Relaxed structures: Si0.71875Ge0.28125/Si0.15625Ge0.84375 on Si0.625Ge0.375(001)

Each layer is strained to the substrate's lattice, and an alloy is one quasirandom cell.

A superlattice of the two layers (Ge51Si45), relaxed in r2SCAN:
96
Lattice="7.798 0 0 0 7.798 0 0 0 33.4477" pbc="T T T"
Si 0.001 0.013 0.727
Ge 3.9 0.039 0.705
Si 3.905 3.862 0.677
Si 7.794 3.886 0.71
Si 1.956 3.884 2.028
Si 5.844 3.866 2.035
Si 1.93 0.013 2.084
Si 5.871 0.031 2.07
Si 1.947 1.969 3.413
Si 5.852 1.957 3.426
Si 1.951 5.828 3.387
Ge 5.849 5.84 3.409
Si 0.008 1.98 4.763
Si 3.893 1.975 4.758
Si 0.034 5.817 4.765
Si 3.866 5.822 4.76
Ge 0.043 0 6.128
Si 3.91 3.903 6.121
Si 7.789 3.9 6.127
Ge 3.858 7.793 6.121
Ge 1.95 3.901 7.517
Si 5.849 3.907 7.464
Ge 5.845 7.79 7.517
Si 1.955 7.796 7.568
Si 1.971 1.939 8.895
Ge 5.825 1.991 8.893
Ge 5.852 5.806 8.919
Si 1.948 5.859 8.919
Ge 0.032 1.956 10.291
Si 3.868 1.983 10.271
Si 0.027 5.841 10.295
Si 3.873 5.816 10.276
Ge 3.891 0.001 11.629
Si 3.878 3.899 11.65
Si 0.019 3.922 11.663
Si 0.007 7.775 11.651
Si 5.868 0.018 12.985
Si 1.946 3.907 13.025
Si 5.85 3.881 12.97
Si 1.928 7.79 13.02
Si 5.855 1.95 14.334
Si 1.941 1.945 14.351
Ge 5.852 5.849 14.353
Si 1.945 5.853 14.38
Si 3.901 1.947 15.67
Si 7.794 1.928 15.694
Si 0.014 5.87 15.743
Si 3.883 5.851 15.718
Ge 3.902 0.013 17.079
Si 7.792 0.017 17.076
Ge 3.901 3.886 17.076
Ge 7.794 3.882 17.083
Ge 1.919 0.015 18.489
Ge 5.877 0.036 18.511
Ge 1.948 3.884 18.515
Ge 5.848 3.864 18.535
Ge 1.934 5.854 19.922
Ge 5.862 5.854 19.925
Ge 1.962 1.944 19.962
Si 5.836 1.945 19.954
Si 3.926 1.944 21.323
Ge 3.898 5.853 21.337
Ge 7.768 1.949 21.376
Ge -0.001 5.849 21.393
Ge 3.903 0.03 22.745
Ge 3.903 3.869 22.744
Si 7.794 0.004 22.769
Si 7.794 3.895 22.768
Ge 1.926 0.008 24.165
Ge 5.872 0.003 24.171
Ge 1.921 3.891 24.171
Ge 5.877 3.896 24.177
Ge 1.936 1.945 25.619
Ge 5.861 1.945 25.619
Ge 1.94 5.853 25.613
Ge 5.858 5.853 25.613
Ge 3.899 1.95 27.038
Ge 3.903 5.848 27.042
Ge -0.001 1.921 27.077
Ge 7.793 5.878 27.082
Ge 3.904 0.003 28.48
Si 7.792 0.007 28.496
Ge 3.904 3.897 28.483
Ge 7.792 3.892 28.49
Ge 1.927 0.002 29.893
Ge 5.87 0.032 29.918
Ge 1.948 3.898 29.913
Ge 5.849 3.868 29.94
Ge 1.968 1.946 31.348
Ge 1.941 5.852 31.34
Ge 5.857 5.853 31.337
Si 5.832 1.945 31.355
Si 3.921 1.965 32.728
Ge 7.775 1.946 32.759
Ge 3.902 5.832 32.764
Ge 7.796 5.852 32.798
